Relaxed structures: ZrB2 on ZnTe(110)

The contact is strained to fit the semiconductor's face, in one or more orientations, and the learned potential PET-MAD chose the terminations. DFT then relaxed each cell, with the semiconductor's middle held.

A periodic cell with two interfaces (B90Te55Zn48Zr54), relaxed in r2SCAN:
247
Lattice="8.6474 6.1147 0 -8.6474 6.1147 0 0.9454 4.7804 44.2934" pbc="T T T"
Zn -4.324 6.115 1.081
Zn 0 6.115 1.081
Zn 4.324 6.115 1.081
Te -6.486 7.643 1.081
Te -2.162 7.643 1.081
Te 2.162 7.643 1.081
Te 6.486 7.643 1.081
Zn 0 12.229 1.081
Zn -2.162 3.057 3.243
Zn 2.162 3.057 3.243
Te -4.324 4.586 3.243
Te 0 4.586 3.243
Te 4.324 4.586 3.243
Zn -2.162 9.172 3.243
Zn 2.162 9.172 3.243
Te 0 10.701 3.243
Zn -4.324 6.115 5.405
Zn 0 6.115 5.405
Zn 4.324 6.115 5.405
Te -6.486 7.643 5.405
Te -2.162 7.643 5.405
Te 2.162 7.643 5.405
Te 6.486 7.643 5.405
Zn 0 12.229 5.405
Te -4.282 4.449 7.437
Zn -2.256 9.34 7.413
Te -0.021 10.694 7.536
Zn -2.08 2.971 7.626
Zn 2.158 3.04 7.638
Te 4.24 4.68 7.602
Zn 2.132 9.135 7.571
Te 0.005 4.634 7.667
Zn -0.03 6.531 9.55
Te -2.391 7.802 9.544
Zn -4.28 5.885 9.564
Zn 4.308 6.459 9.566
Zn -0.082 12.221 9.673
Te -6.415 7.421 9.767
Te 2.136 7.924 9.85
Te 6.559 7.774 9.865
Zn -3.296 8.495 11.942
Te -4.067 4.485 11.967
Te 4.207 5.613 12.187
Te 0.081 11.031 12.175
Te -0.656 6.385 12.324
Te 1.126 3.336 12.45
Zn -5.514 7.102 12.467
Zr -1.324 3.944 14.134
Zr 1.677 5.926 14.139
Zr -3.151 6.548 14.124
Zr 4.496 7.969 14.128
Zr -5.033 9.397 14.14
Zr 2.524 10.679 14.137
Zr -0.284 8.685 14.161
Zr -2.197 11.368 14.169
Zr 0.589 13.308 14.171
B -5.606 6.935 15.009
B 6.877 7.625 15.039
B 2.105 8.315 15.034
B 1.145 3.565 15.11
B -2.664 8.999 15.054
B 4.991 10.349 15.139
B 4.036 5.591 15.185
B -0.802 6.263 15.178
B 0.175 11.004 15.2
B 0.173 4.919 15.95
B -4.629 5.573 15.944
B -6.554 8.307 15.915
B 3.076 6.947 15.975
B -1.731 7.626 15.966
B 5.928 8.99 15.973
B 1.129 9.666 15.999
B -3.651 10.364 15.989
B -0.788 12.365 16.006
Zr -0.311 2.535 16.858
Zr 2.586 4.576 16.886
Zr -2.228 5.245 16.899
Zr 5.461 6.614 16.889
Zr 0.663 7.283 16.873
Zr -4.14 7.97 16.855
Zr 3.545 9.327 16.877
Zr -1.264 10 16.905
Zr 1.618 12.041 16.885
B 0.183 4.904 17.808
B -4.635 5.597 17.796
B 3.058 6.957 17.812
B -1.748 7.634 17.81
B -6.547 8.307 17.785
B 5.944 8.982 17.81
B 1.146 9.657 17.817
B -3.657 10.341 17.813
B -0.789 12.389 17.817
B 1.139 3.554 18.716
B 4.018 5.591 18.729
B -0.787 6.266 18.726
B -5.588 6.949 18.715
B 6.903 7.63 18.729
B 2.099 8.307 18.732
B -2.708 8.983 18.73
B 4.981 10.346 18.724
B 0.178 11.024 18.734
Zr -1.263 3.89 19.627
Zr 1.617 5.929 19.629
Zr -3.193 6.613 19.627
Zr 4.5 7.971 19.634
Zr -0.306 8.644 19.634
Zr -5.108 9.324 19.624
Zr 2.582 10.688 19.629
Zr -2.227 11.362 19.635
Zr 0.661 13.407 19.625
B 1.139 3.551 20.536
B 4.018 5.59 20.54
B -0.786 6.269 20.54
B -5.588 6.95 20.536
B 6.906 7.63 20.539
B 2.098 8.308 20.542
B -2.707 8.984 20.543
B 4.981 10.35 20.54
B 0.178 11.026 20.542
B 0.173 4.914 21.459
B 3.055 6.949 21.459
B -1.748 7.627 21.463
B -6.55 8.307 21.458
B 5.942 8.989 21.459
B 1.137 9.666 21.46
B -3.668 10.343 21.46
B 4.019 11.707 21.46
B -0.782 12.383 21.459
Zr 2.577 4.572 22.368
Zr -2.229 5.256 22.369
Zr 5.461 6.609 22.365
Zr 0.653 7.289 22.37
Zr -4.149 7.968 22.372
Zr 8.346 8.646 22.367
Zr 3.541 9.326 22.371
Zr -1.266 10.005 22.368
Zr 1.619 12.046 22.375
B 0.177 4.915 23.274
B 3.058 6.949 23.268
B -1.748 7.629 23.28
B -6.552 8.311 23.272
B 5.944 8.989 23.269
B 1.135 9.665 23.276
B -3.665 10.347 23.275
B 4.019 11.708 23.279
B -0.785 12.383 23.269
B 1.132 3.55 24.185
B 4.016 5.596 24.185
B -0.796 6.284 24.2
B -5.591 6.955 24.201
B 6.909 7.622 24.185
B 2.101 8.299 24.192
B -2.702 8.981 24.198
B 4.977 10.352 24.192
B 0.17 11.022 24.19
Zr 1.617 5.938 25.126
Zr -3.194 6.605 25.149
Zr 4.503 7.971 25.115
Zr -0.303 8.645 25.13
Zr -5.109 9.334 25.1
Zr 7.377 10.01 25.098
Zr 2.577 10.68 25.112
Zr -2.221 11.367 25.112
Zr 0.651 13.4 25.132
B 1.121 3.568 26.022
B 4.038 5.6 26.022
B -0.779 6.263 26.048
B 6.911 7.636 26.012
B 2.099 8.302 26.035
B -2.714 9.007 26.036
B 4.984 10.336 26.028
B 0.166 11.012 26.027
B 3.048 13.075 26.044
B 0.154 4.913 26.837
B -3.672 10.351 26.83
B 3.087 6.937 26.916
B -1.751 7.641 26.923
B -6.571 8.349 26.891
B 5.965 8.973 26.852
B 1.139 9.65 26.853
B -0.799 12.381 26.913
B 4.003 11.695 26.955
Zr 2.605 4.56 27.835
Zr 5.483 6.671 27.843
Zr 1.628 11.991 27.845
Zr -2.21 5.126 27.887
Zr 0.699 7.295 27.917
Zr -4.218 8.029 27.869
Zr 8.333 8.7 27.867
Zr 3.51 9.358 27.868
Zr -1.266 10.022 27.887
Te -1.857 7.519 29.442
Zn -0.768 12.553 29.672
Te 0.477 4.787 29.807
Te -3.668 10.622 29.811
Zn 3.043 7.33 29.874
Te 1.125 9.893 29.922
Te 2.252 13.92 29.867
Te 5.518 9.256 30.077
Te 3.044 6.5 32.426
Zn 5.324 10.772 32.424
Te 3.18 12.316 32.43
Te -1.112 12.402 32.354
Zn 0.846 5.028 32.495
Te -1.364 6.407 32.546
Zn 1.023 10.842 32.503
Zn -3.413 11.107 32.469
Te -3.437 9.444 34.528
Zn 3.123 13.92 34.517
Zn -1.168 13.968 34.541
Te 0.974 15.493 34.47
Te 0.891 9.345 34.63
Te 5.285 9.32 34.605
Zn -1.322 7.879 34.673
Zn 3.075 7.906 34.658
Zn 0.938 4.745 36.693
Te 3.085 6.299 36.74
Zn -3.39 10.912 36.732
Zn 0.944 10.92 36.75
Zn 5.265 10.899 36.738
Te -1.216 12.437 36.706
Te 3.11 12.438 36.717
Te -1.222 6.294 36.764
Zn -1.217 7.838 38.889
Zn 3.107 7.838 38.889
Te -3.378 9.366 38.889
Te 0.945 9.366 38.889
Te 5.269 9.366 38.889
Zn -1.217 13.952 38.889
Zn 3.107 13.952 38.889
Te 0.945 15.481 38.889
Zn 0.945 4.78 41.051
Te -1.217 6.309 41.051
Te 3.107 6.309 41.051
Zn -3.378 10.895 41.051
Zn 0.945 10.895 41.051
Zn 5.269 10.895 41.051
Te -1.217 12.424 41.051
Te 3.107 12.424 41.051
Zn -1.217 7.838 43.212
Zn 3.107 7.838 43.212
Te -3.378 9.366 43.212
Te 0.945 9.366 43.212
Te 5.269 9.366 43.212
Zn -1.217 13.952 43.212
Zn 3.107 13.952 43.212
Te 0.945 15.481 43.212
